Relaxed surfaces of Pt2GeSP2 (P21)

Miller indices refer to the conventional cell with roughly a = 5.8 Å, b = 5.8 Å, c = 5.8 Å, beta = 91.0°. A slab's termination, or an adsorbate's site, needn't be the most stable one. Unless it was free, the lattice is the bulk crystal's, which may come from another functional.

A (001) slab (4 Ge, 8 P, 8 Pt and 4 S atoms), relaxed in r2SCAN:
24
Lattice="5.8021 0 0 0 5.8101 0 0 0 24.2872" pbc="T T F"
S 2.181 2.34 7.027
P 5.057 0.781 7.244
Pt 0.012 2.962 7.826
Pt 2.9 0.164 7.945
P 0.614 5.253 8.347
Ge 3.532 3.622 8.372
Ge 0.705 2.217 10.018
P 3.597 0.627 10.077
Pt 2.94 2.895 10.665
Pt 0.036 5.774 10.681
S 5.177 3.531 11.329
P 2.299 5.136 11.283
P 5.2 0.544 13.004
S 2.276 2.15 12.958
Pt 0.039 2.786 13.622
Pt 2.937 5.716 13.606
P 0.696 5.053 14.21
Ge 3.606 3.463 14.27
P 3.516 0.428 15.94
Ge 0.631 2.059 15.915
Pt 5.801 5.517 16.342
Pt 2.913 2.719 16.461
P 2.156 4.9 17.043
S 5.082 3.341 17.26

A (100) slab (4 Ge, 8 P, 8 Pt and 4 S atoms), relaxed in r2SCAN with the first 12 atoms held:
24
Lattice="5.8021 0 0 0 5.8193 0 0 0 24.234" pbc="T T F"
P 0.643 0.799 10.05
P 2.268 3.726 10.049
Pt 2.901 1.455 10.679
Pt 0 4.364 10.685
P 5.169 2.093 11.315
P 3.544 5.02 11.314
S 2.249 2.175 12.922
Ge 0.659 5.097 12.919
Pt 0.004 1.525 13.594
Pt 2.905 4.423 13.579
Ge 3.56 0.851 14.254
S 5.15 3.773 14.251
S 2.312 2.109 7.037
Ge 0.804 5.105 7.11
Pt 0.115 1.436 7.932
Pt 2.903 4.263 7.903
S 5.209 3.692 8.315
Ge 3.582 0.752 8.405
P 0.616 1.062 15.93
P 2.261 3.985 15.927
Pt 5.756 4.607 16.339
Pt 2.904 1.735 16.397
P 5.085 2.448 17.013
P 3.603 5.377 16.983
